Relaxed surfaces of Co3Pt5 (Cmmm)

Miller indices refer to the conventional cell with roughly a = 7.7 Å, b = 7.7 Å, c = 3.8 Å. A slab's termination, or an adsorbate's site, needn't be the most stable one. Unless it was free, the lattice is the bulk crystal's, which may come from another functional.

A (221) slab with Pt16 beyond the crystal's formula (9 Co and 31 Pt atoms, net moment 28 μB), relaxed in r2SCAN:
40
Lattice="5.421 0 0 0.0665 9.3575 0 0 0 23.1724" pbc="T T F"
Pt 1.35 0.785 7.131
Pt 4.069 0.794 7.094
Pt 2.74 3.141 7.128
Pt 5.431 3.146 7.118
Pt 1.39 5.487 7.095
Pt 4.121 5.474 7.143
Pt 0.062 7.807 7.143
Pt 2.756 7.819 7.119
Co 4.108 3.9 9.315
Co 5.458 6.265 9.323
Co 1.445 8.576 9.313
Pt 2.741 1.57 9.422
Pt 1.35 3.935 9.407
Pt 2.791 6.247 9.404
Pt 0.044 1.542 9.47
Pt 4.212 8.532 9.475
Pt 1.329 7.064 11.491
Co 0 0 11.586
Pt 2.71 0 11.586
Co 1.377 2.334 11.591
Pt 0.033 4.679 11.586
Pt 2.744 4.679 11.586
Co 4.11 7.023 11.581
Pt 4.159 2.293 11.681
Pt 1.275 0.826 13.697
Pt 5.443 7.816 13.702
Co 0.03 3.092 13.849
Pt 2.697 3.111 13.769
Pt 4.137 5.422 13.766
Pt 2.746 7.788 13.75
Co 4.042 0.781 13.86
Co 1.379 5.457 13.858
Pt 5.425 1.551 16.03
Pt 1.366 3.884 16.029
Pt 2.748 6.217 16.044
Pt 4.138 8.573 16.041
Pt 2.732 1.539 16.053
Pt 4.097 3.87 16.077
Pt 0.056 6.212 16.054
Pt 1.418 8.564 16.079

A (221) slab with Co2Pt14 beyond the crystal's formula (11 Co and 29 Pt atoms, net moment 32.4 μB), relaxed in r2SCAN:
40
Lattice="5.421 0 0 0.0665 9.3575 0 0 0 23.1724" pbc="T T F"
Pt 1.362 0.779 7.137
Pt 4.079 0.792 7.1
Pt 2.749 3.182 7.144
Pt 5.439 3.169 7.132
Pt 2.767 7.787 7.129
Co 1.398 5.49 7.244
Pt 4.152 5.469 7.178
Pt 0.086 7.768 7.163
Co 4.109 3.911 9.331
Co 1.447 8.572 9.307
Pt 2.741 1.576 9.42
Pt 1.35 3.955 9.377
Co 0.048 6.26 9.353
Pt 2.769 6.254 9.395
Pt 0.047 1.541 9.462
Pt 4.211 8.521 9.477
Pt 1.329 7.063 11.504
Co 0 0 11.586
Pt 2.71 0 11.586
Co 1.378 2.32 11.584
Pt 0.033 4.679 11.586
Pt 2.744 4.679 11.586
Co 4.11 7.038 11.589
Pt 4.159 2.295 11.669
Pt 1.276 0.836 13.696
Pt 5.44 7.816 13.711
Pt 2.719 3.104 13.778
Co 5.44 3.097 13.819
Co 1.378 5.447 13.842
Pt 4.137 5.402 13.796
Pt 2.747 7.782 13.752
Co 4.041 0.785 13.866
Co 4.09 3.868 15.928
Pt 2.721 1.571 16.044
Pt 5.401 1.589 16.01
Pt 1.336 3.889 15.995
Pt 0.048 6.189 16.041
Pt 2.739 6.176 16.029
Pt 4.125 8.578 16.036
Pt 1.408 8.565 16.072

A (221) slab with CoPt7 beyond the crystal's formula (13 Co and 27 Pt atoms, net moment 36.5 μB), relaxed in r2SCAN:
40
Lattice="5.421 0 0 0.0665 9.3575 0 0 0 23.1724" pbc="T T F"
Pt 0.024 3.145 7.14
Pt 2.772 7.81 7.14
Pt 1.363 0.769 7.156
Pt 2.764 3.149 7.152
Co 1.406 5.484 7.242
Pt 4.161 5.464 7.183
Pt 0.093 7.79 7.169
Co 4.093 0.785 7.252
Co 4.112 3.899 9.309
Co 1.445 8.573 9.305
Pt 2.752 1.569 9.409
Pt 1.359 3.949 9.386
Co 0.051 6.262 9.352
Pt 2.767 6.251 9.393
Pt 0.052 1.538 9.453
Pt 4.203 8.531 9.464
Pt 1.329 7.064 11.51
Co 0 0 11.586
Pt 2.71 0 11.586
Co 1.376 2.339 11.604
Pt 0.033 4.679 11.586
Pt 2.744 4.679 11.586
Co 4.111 7.019 11.569
Pt 4.158 2.294 11.663
Pt 1.285 0.826 13.708
Pt 5.436 7.82 13.72
Pt 2.72 3.106 13.78
Co 5.437 3.096 13.82
Pt 4.129 5.409 13.786
Pt 2.735 7.789 13.763
Co 4.042 0.784 13.867
Co 1.375 5.459 13.863
Co 4.081 3.874 15.93
Co 1.394 8.573 15.921
Pt 2.716 1.547 16.033
Pt 5.394 1.568 16.004
Pt 1.327 3.893 15.99
Pt 2.723 6.208 16.02
Pt 5.463 6.212 16.033
Pt 4.125 8.589 16.017

A (221) slab (15 Co and 25 Pt atoms, net moment 40.7 μB), relaxed in r2SCAN:
40
Lattice="5.421 0 0 0.0665 9.3575 0 0 0 23.1724" pbc="T T F"
Pt 2.781 7.817 7.146
Pt 1.33 0.804 7.172
Co 0.023 3.134 7.233
Pt 2.795 3.134 7.179
Pt 4.218 5.421 7.207
Pt 0.097 7.793 7.172
Co 4.062 0.793 7.267
Co 1.431 5.502 7.256
Co 4.099 3.904 9.331
Pt 1.318 3.958 9.334
Co 1.433 8.57 9.311
Pt 0.018 1.568 9.415
Pt 2.72 1.576 9.412
Pt 2.774 6.247 9.396
Co 0.051 6.271 9.359
Pt 4.205 8.54 9.465
Pt 1.34 7.058 11.519
Co 0 0 11.586
Pt 2.71 0 11.586
Co 1.359 2.348 11.597
Pt 0.033 4.679 11.586
Pt 2.744 4.679 11.586
Co 4.128 7.009 11.576
Pt 4.147 2.299 11.653
Pt 1.283 0.817 13.707
Pt 2.713 3.111 13.777
Co 5.436 3.086 13.814
Pt 4.169 5.4 13.838
Co 1.388 5.453 13.841
Pt 2.768 7.781 13.76
Pt 5.469 7.79 13.757
Co 4.054 0.787 13.861
Co 4.057 3.855 15.916
Co 0.044 6.224 15.939
Co 1.426 8.564 15.905
Pt 2.707 1.54 16.026
Pt 5.39 1.565 16
Pt 1.27 3.937 15.965
Pt 2.693 6.223 15.993
Pt 4.158 8.553 16

A (221) slab (12 Co and 20 Pt atoms, net moment 32.5 μB), relaxed in r2SCAN:
32
Lattice="5.421 0 0 0.0665 9.3575 0 0 0 20.9632" pbc="T T F"
Pt 1.331 0.807 7.176
Co 0.023 3.138 7.237
Pt 2.793 3.128 7.186
Pt 4.209 5.427 7.205
Co 1.426 5.494 7.244
Pt 0.09 7.796 7.191
Pt 2.774 7.82 7.154
Co 4.064 0.787 7.259
Co 4.106 3.908 9.322
Pt 1.325 3.95 9.329
Co 1.434 8.586 9.319
Pt 0.025 1.566 9.413
Pt 2.728 1.569 9.417
Co 0.049 6.262 9.355
Pt 2.767 6.254 9.384
Pt 4.207 8.534 9.474
Pt 2.759 4.68 11.547
Pt 1.347 7.072 11.49
Co 1.382 2.341 11.641
Pt 4.162 2.298 11.634
Pt 0.042 4.683 11.551
Co 4.12 7.02 11.645
Co 0.084 9.344 11.608
Pt 2.787 9.352 11.579
Co 4.061 0.755 13.72
Co 0.044 3.111 13.726
Co 1.423 5.462 13.704
Pt 1.279 0.822 13.759
Pt 2.695 3.12 13.777
Pt 4.157 5.442 13.787
Pt 2.78 7.787 13.809
Pt 5.464 7.81 13.772

A (221) slab with N added as an adsorbate (24 Co, 1 N and 40 Pt atoms, net moment 64 μB), relaxed in r2SCAN with the first 32 atoms held:
65
Lattice="-5.3545 9.3575 0 -10.8419 0 0 0 0 20.9632" pbc="T T F"
Pt -9.511 0.807 5.926
Pt -4.09 0.807 5.926
Pt -8.049 3.128 5.936
Pt -2.628 3.128 5.936
Pt -13.489 7.82 5.904
Pt -10.752 7.796 5.941
Pt -8.068 7.82 5.904
Pt -5.331 7.796 5.941
Co -6.778 0.787 6.009
Co -1.357 0.787 6.009
Co -10.819 3.138 5.987
Co -5.398 3.138 5.987
Pt -12.054 5.427 5.955
Pt -6.633 5.427 5.955
Co -9.416 5.494 5.994
Co -3.995 5.494 5.994
Co -12.157 3.908 8.072
Co -6.736 3.908 8.072
Pt -9.516 3.95 8.079
Pt -4.095 3.95 8.079
Pt -13.496 6.254 8.134
Co -10.793 6.262 8.105
Pt -8.075 6.254 8.134
Co -5.372 6.262 8.105
Co -14.829 8.586 8.069
Co -9.408 8.586 8.069
Pt -10.817 1.566 8.163
Pt -8.114 1.569 8.167
Pt -5.396 1.566 8.163
Pt -2.693 1.569 8.167
Pt -12.056 8.534 8.224
Pt -6.635 8.534 8.224
Pt -9.509 7.075 10.231
Pt -4.072 7.074 10.244
Pt -10.806 4.683 10.294
Pt -8.081 4.701 10.312
Pt -5.393 4.702 10.277
Pt -2.68 4.681 10.318
Co -16.172 9.346 10.339
Pt -8.057 9.349 10.329
Pt -13.471 9.355 10.335
Co -5.406 0 10.366
Pt -12.094 2.298 10.372
Co -9.464 2.35 10.373
Pt -6.68 2.314 10.383
Co -4.043 2.357 10.4
Co -12.153 7.029 10.387
Co -6.719 7.02 10.376
Co -6.779 0.748 12.462
Pt -9.573 0.828 12.496
Pt -4.128 0.803 12.502
Co -1.369 0.764 12.464
Co -5.399 3.029 12.51
Co -10.808 3.116 12.472
Pt -8.195 3.107 12.514
Pt -2.663 3.091 12.522
Pt -12.102 5.454 12.526
Co -9.435 5.454 12.463
Pt -10.798 7.81 12.523
Pt -8.069 7.757 12.537
Pt -5.396 7.862 12.499
Pt -6.72 5.443 12.621
Co -3.939 5.495 12.563
Pt -13.479 7.796 12.57
N -5.211 4.545 13.435

A (221) slab with N added as an adsorbate (24 Co, 1 N and 40 Pt atoms, net moment 63.7 μB), relaxed in r2SCAN with the first 32 atoms held:
65
Lattice="-5.3545 9.3575 0 -10.8419 0 0 0 0 20.9632" pbc="T T F"
Pt -9.511 0.807 5.926
Pt -4.09 0.807 5.926
Pt -8.049 3.128 5.936
Pt -2.628 3.128 5.936
Pt -13.489 7.82 5.904
Pt -10.752 7.796 5.941
Pt -8.068 7.82 5.904
Pt -5.331 7.796 5.941
Co -6.778 0.787 6.009
Co -1.357 0.787 6.009
Co -10.819 3.138 5.987
Co -5.398 3.138 5.987
Pt -12.054 5.427 5.955
Pt -6.633 5.427 5.955
Co -9.416 5.494 5.994
Co -3.995 5.494 5.994
Co -12.157 3.908 8.072
Co -6.736 3.908 8.072
Pt -9.516 3.95 8.079
Pt -4.095 3.95 8.079
Pt -13.496 6.254 8.134
Co -10.793 6.262 8.105
Pt -8.075 6.254 8.134
Co -5.372 6.262 8.105
Co -14.829 8.586 8.069
Co -9.408 8.586 8.069
Pt -10.817 1.566 8.163
Pt -8.114 1.569 8.167
Pt -5.396 1.566 8.163
Pt -2.693 1.569 8.167
Pt -12.056 8.534 8.224
Pt -6.635 8.534 8.224
Pt -4.077 7.072 10.234
Pt -2.703 0.001 10.333
Pt -13.504 4.672 10.289
Pt -10.793 4.685 10.315
Pt -8.08 4.682 10.297
Pt -5.384 4.682 10.291
Pt -9.49 7.066 10.253
Co -16.18 9.343 10.347
Co -10.762 9.344 10.345
Pt -13.474 9.354 10.332
Pt -12.095 2.299 10.384
Co -9.455 2.341 10.372
Pt -6.686 2.299 10.395
Co -4.047 2.348 10.379
Co -12.144 7.016 10.383
Co -6.732 7.025 10.39
Pt -9.577 0.803 12.49
Co -6.797 0.779 12.492
Pt -4.166 0.837 12.496
Co -1.385 0.772 12.488
Co -10.849 3.084 12.516
Co -5.377 3.128 12.472
Pt -2.724 3.115 12.519
Pt -12.175 5.485 12.525
Pt -6.648 5.483 12.524
Co -4.007 5.45 12.454
Pt -10.821 7.837 12.513
Pt -5.389 7.83 12.512
Pt -8.063 3.094 12.592
Co -9.436 5.547 12.56
Pt -13.499 7.811 12.556
Pt -8.078 7.813 12.567
N -9.58 3.976 13.418

A (221) slab with O added as an adsorbate (24 Co, 1 O and 40 Pt atoms, net moment 65 μB), relaxed in r2SCAN with the first 32 atoms held:
65
Lattice="-5.3545 9.3575 0 -10.8419 0 0 0 0 20.9632" pbc="T T F"
Pt -9.511 0.807 5.926
Pt -4.09 0.807 5.926
Pt -8.049 3.128 5.936
Pt -2.628 3.128 5.936
Pt -13.489 7.82 5.904
Pt -10.752 7.796 5.941
Pt -8.068 7.82 5.904
Pt -5.331 7.796 5.941
Co -6.778 0.787 6.009
Co -1.357 0.787 6.009
Co -10.819 3.138 5.987
Co -5.398 3.138 5.987
Pt -12.054 5.427 5.955
Pt -6.633 5.427 5.955
Co -9.416 5.494 5.994
Co -3.995 5.494 5.994
Co -12.157 3.908 8.072
Co -6.736 3.908 8.072
Pt -9.516 3.95 8.079
Pt -4.095 3.95 8.079
Pt -13.496 6.254 8.134
Co -10.793 6.262 8.105
Pt -8.075 6.254 8.134
Co -5.372 6.262 8.105
Co -14.829 8.586 8.069
Co -9.408 8.586 8.069
Pt -10.817 1.566 8.163
Pt -8.114 1.569 8.167
Pt -5.396 1.566 8.163
Pt -2.693 1.569 8.167
Pt -12.056 8.534 8.224
Pt -6.635 8.534 8.224
Pt -4.076 7.072 10.236
Pt -2.703 0 10.329
Pt -13.505 4.672 10.283
Pt -10.795 4.689 10.324
Pt -8.085 4.674 10.304
Pt -5.386 4.685 10.289
Pt -9.488 7.064 10.257
Co -16.179 9.343 10.344
Co -10.755 9.343 10.344
Pt -13.475 9.354 10.327
Pt -12.091 2.301 10.39
Co -9.454 2.348 10.381
Pt -6.676 2.296 10.386
Co -4.043 2.345 10.374
Co -12.144 7.02 10.383
Co -6.733 7.023 10.393
Pt -9.574 0.802 12.483
Co -6.786 0.777 12.477
Pt -4.151 0.833 12.499
Co -1.381 0.776 12.482
Co -10.862 3.076 12.52
Co -5.38 3.117 12.463
Pt -2.741 3.126 12.515
Pt -12.203 5.496 12.511
Pt -6.659 5.477 12.521
Co -4.017 5.454 12.454
Pt -10.824 7.841 12.515
Pt -5.39 7.829 12.515
Pt -8.028 3.057 12.562
Co -9.423 5.565 12.566
Pt -13.499 7.827 12.564
Pt -8.07 7.825 12.574
O -9.601 3.991 13.542

A (221) slab with O added as an adsorbate (24 Co, 1 O and 40 Pt atoms, net moment 65.1 μB), relaxed in r2SCAN with the first 32 atoms held:
65
Lattice="-5.3545 9.3575 0 -10.8419 0 0 0 0 20.9632" pbc="T T F"
Pt -9.511 0.807 5.926
Pt -4.09 0.807 5.926
Pt -8.049 3.128 5.936
Pt -2.628 3.128 5.936
Pt -13.489 7.82 5.904
Pt -10.752 7.796 5.941
Pt -8.068 7.82 5.904
Pt -5.331 7.796 5.941
Co -6.778 0.787 6.009
Co -1.357 0.787 6.009
Co -10.819 3.138 5.987
Co -5.398 3.138 5.987
Pt -12.054 5.427 5.955
Pt -6.633 5.427 5.955
Co -9.416 5.494 5.994
Co -3.995 5.494 5.994
Co -12.157 3.908 8.072
Co -6.736 3.908 8.072
Pt -9.516 3.95 8.079
Pt -4.095 3.95 8.079
Pt -13.496 6.254 8.134
Co -10.793 6.262 8.105
Pt -8.075 6.254 8.134
Co -5.372 6.262 8.105
Co -14.829 8.586 8.069
Co -9.408 8.586 8.069
Pt -10.817 1.566 8.163
Pt -8.114 1.569 8.167
Pt -5.396 1.566 8.163
Pt -2.693 1.569 8.167
Pt -12.056 8.534 8.224
Pt -6.635 8.534 8.224
Pt -9.491 7.071 10.246
Pt -4.093 7.077 10.225
Pt -13.503 4.7 10.305
Pt -10.815 4.704 10.297
Pt -8.102 4.674 10.323
Pt -5.387 4.683 10.289
Pt -13.473 9.35 10.319
Co -10.745 9.343 10.338
Pt -8.049 9.354 10.333
Co -10.823 0 10.363
Pt -12.1 2.313 10.38
Pt -6.668 2.297 10.364
Co -4.039 2.347 10.373
Co -9.465 2.356 10.405
Co -12.141 7.011 10.38
Co -6.736 7.024 10.388
Pt -9.526 0.788 12.501
Co -6.777 0.751 12.46
Pt -4.146 0.829 12.496
Co -1.345 0.757 12.459
Co -10.826 3.001 12.5
Pt -8.049 3.064 12.518
Co -5.373 3.118 12.472
Pt -2.761 3.112 12.511
Pt -6.662 5.447 12.527
Co -3.998 5.462 12.454
Pt -13.494 7.767 12.525
Pt -5.377 7.811 12.523
Pt -10.814 7.85 12.499
Pt -12.174 5.471 12.624
Co -9.35 5.518 12.564
Pt -8.048 7.804 12.573
O -10.569 4.502 13.552

A (221) slab with CO added as an adsorbate (1 C, 24 Co, 1 O and 40 Pt atoms, net moment 64.5 μB), relaxed in r2SCAN with the first 32 atoms held:
66
Lattice="-5.3545 9.3575 0 -10.8419 0 0 0 0 20.9632" pbc="T T F"
Pt -9.511 0.807 5.926
Pt -4.09 0.807 5.926
Pt -8.049 3.128 5.936
Pt -2.628 3.128 5.936
Pt -13.489 7.82 5.904
Pt -10.752 7.796 5.941
Pt -8.068 7.82 5.904
Pt -5.331 7.796 5.941
Co -6.778 0.787 6.009
Co -1.357 0.787 6.009
Co -10.819 3.138 5.987
Co -5.398 3.138 5.987
Pt -12.054 5.427 5.955
Pt -6.633 5.427 5.955
Co -9.416 5.494 5.994
Co -3.995 5.494 5.994
Co -12.157 3.908 8.072
Co -6.736 3.908 8.072
Pt -9.516 3.95 8.079
Pt -4.095 3.95 8.079
Pt -13.496 6.254 8.134
Co -10.793 6.262 8.105
Pt -8.075 6.254 8.134
Co -5.372 6.262 8.105
Co -14.829 8.586 8.069
Co -9.408 8.586 8.069
Pt -10.817 1.566 8.163
Pt -8.114 1.569 8.167
Pt -5.396 1.566 8.163
Pt -2.693 1.569 8.167
Pt -12.056 8.534 8.224
Pt -6.635 8.534 8.224
Pt -9.502 7.065 10.24
Pt -4.08 7.072 10.236
Pt -8.153 0.008 10.336
Pt -13.503 4.674 10.286
Pt -10.799 4.664 10.31
Pt -8.087 4.674 10.302
Pt -5.387 4.678 10.296
Pt -8.069 9.35 10.324
Pt -12.092 2.28 10.388
Co -9.462 2.327 10.402
Pt -6.701 2.296 10.402
Co -4.049 2.343 10.384
Co -12.144 7.025 10.394
Co -6.733 7.011 10.387
Co -10.775 9.338 10.358
Co -5.358 9.339 10.365
Co -9.446 5.497 12.45
Co -4.006 5.454 12.444
Co -6.76 0.741 12.466
Co -1.396 0.749 12.47
Pt -4.147 0.828 12.503
Co -10.847 3.141 12.512
Co -5.385 3.115 12.474
Pt -2.732 3.132 12.52
Pt -6.694 5.447 12.526
Pt -12.141 5.467 12.531
Pt -10.811 7.817 12.527
Pt -5.388 7.801 12.515
Pt -9.578 0.794 12.625
Pt -8.169 3.141 12.604
Pt -13.497 7.795 12.557
Pt -8.072 7.798 12.558
C -9.545 2.399 13.932
O -9.699 2.468 15.101

A (221) slab with CO added as an adsorbate (1 C, 24 Co, 1 O and 40 Pt atoms, net moment 64 μB), relaxed in r2SCAN with the first 32 atoms held:
66
Lattice="-5.3545 9.3575 0 -10.8419 0 0 0 0 20.9632" pbc="T T F"
Pt -9.511 0.807 5.926
Pt -4.09 0.807 5.926
Pt -8.049 3.128 5.936
Pt -2.628 3.128 5.936
Pt -13.489 7.82 5.904
Pt -10.752 7.796 5.941
Pt -8.068 7.82 5.904
Pt -5.331 7.796 5.941
Co -6.778 0.787 6.009
Co -1.357 0.787 6.009
Co -10.819 3.138 5.987
Co -5.398 3.138 5.987
Pt -12.054 5.427 5.955
Pt -6.633 5.427 5.955
Co -9.416 5.494 5.994
Co -3.995 5.494 5.994
Co -12.157 3.908 8.072
Co -6.736 3.908 8.072
Pt -9.516 3.95 8.079
Pt -4.095 3.95 8.079
Pt -13.496 6.254 8.134
Co -10.793 6.262 8.105
Pt -8.075 6.254 8.134
Co -5.372 6.262 8.105
Co -14.829 8.586 8.069
Co -9.408 8.586 8.069
Pt -10.817 1.566 8.163
Pt -8.114 1.569 8.167
Pt -5.396 1.566 8.163
Pt -2.693 1.569 8.167
Pt -12.056 8.534 8.224
Pt -6.635 8.534 8.224
Pt -4.077 7.076 10.237
Pt -13.502 4.68 10.291
Pt -10.801 4.689 10.302
Pt -8.092 4.682 10.312
Pt -5.385 4.687 10.294
Pt -9.493 7.061 10.251
Co -10.754 9.342 10.349
Pt -8.06 9.346 10.329
Pt -13.477 9.354 10.328
Pt -12.1 2.298 10.381
Co -9.461 2.343 10.383
Pt -6.678 2.303 10.379
Co -4.037 2.345 10.383
Co -12.147 7.022 10.38
Co -6.727 7.021 10.389
Co -16.18 9.344 10.357
Co -10.785 3.124 12.445
Co -1.37 0.745 12.462
Pt -9.569 0.825 12.501
Co -6.779 0.759 12.466
Pt -4.14 0.833 12.501
Pt -8.108 3.094 12.522
Co -5.363 3.119 12.47
Pt -2.719 3.119 12.525
Co -9.429 5.422 12.538
Pt -6.67 5.444 12.525
Pt -12.14 5.458 12.522
Co -3.998 5.46 12.452
Pt -10.818 7.833 12.502
Pt -5.38 7.819 12.519
Pt -13.497 7.802 12.56
Pt -8.066 7.793 12.556
C -9.518 5.335 14.271
O -9.572 5.285 15.416
